Relaxed crystal structures

Sc2Sn2O7 (C2/m), relaxed in r2SCAN:
{"group": "C2/m", "cell": {"a": 6.538, "b": 9.186, "c": 5.374, "beta": 101.37}, "sites": [["Sc", "4g", 0, 0.3084, 0], ["Sn", "4i", 0.2573, 0, 0.3882], ["O", "2c", 0, 0, 0.5], ["O", "4i", 0.4439, 0, 0.7373], ["O", "8j", 0.2323, 0.1816, 0.192]]}
